Relaxed structures: P-3m1 La2O3(0001) on R-3m GaGeTe(0001)

1 cell of La2O3(0001) on 1 of GaGeTe(0001), with [2-1-10] along [1-210]; the film is strained by +3.3% and +3.3% in the plane and −4.4% along its normal. The learned potential PET-MAD placed the film on the substrate, for up to three pairs of terminations. DFT then relaxed up to 6 Å on each side of the interface, with the rest of the substrate held and the rest of the film rigid, and the same atoms of each slab alone.

The interface (4 Ga, 4 Ge, 6 La, 9 O and 4 Te atoms), relaxed in r2SCAN+rVV10:
27
Lattice="4.0539 0 0 -2.0269 3.5107 0 0 0 51.84" pbc="T T F"
Te 0.008 0.002 6.664
Ga 2.033 1.173 7.92
Ge 2.028 1.17 10.343
Ge 0 2.341 11.156
Ga 0 2.341 13.58
Te 0 0 14.84
Te 0 2.341 18.406
Ga 0 0 19.666
Ge 0 0 22.09
Ge 2.025 1.171 22.897
Ga 2.021 1.173 25.322
Te -0.005 2.343 26.561
O 2.006 1.173 29.598
La -0.018 2.347 30.135
O 2.001 3.51 31.56
La 2.004 1.172 32.952
O -0.024 2.342 33.556
O 2.003 1.172 35.339
La -0.024 2.342 35.943
O 4.029 0.001 37.358
La 2.003 1.172 38.774
O -0.025 2.342 39.379
O 2.006 1.173 41.139
La -0.026 2.339 41.76
O 4.033 0.009 43.157
La 2 1.162 44.623
O -0.025 2.337 45.166

The strained slab of P-3m1 La2O3(0001) alone (6 La and 9 O atoms), relaxed in r2SCAN+rVV10:
15
Lattice="4.0539 0 0 -2.0269 3.5107 0 0 0 28.8" pbc="T T F"
O 1.999 1.173 6.645
La -0.021 2.315 7.168
O 4.017 0.027 8.6
La 2 1.166 9.994
O -0.03 2.346 10.598
O 1.998 1.171 12.381
La -0.028 2.342 12.986
O 4.024 0 14.401
La 1.998 1.172 15.816
O -0.029 2.342 16.422
O 2.001 1.173 18.182
La -0.031 2.339 18.802
O 4.028 0.008 20.2
La 1.996 1.162 21.666
O -0.03 2.337 22.209
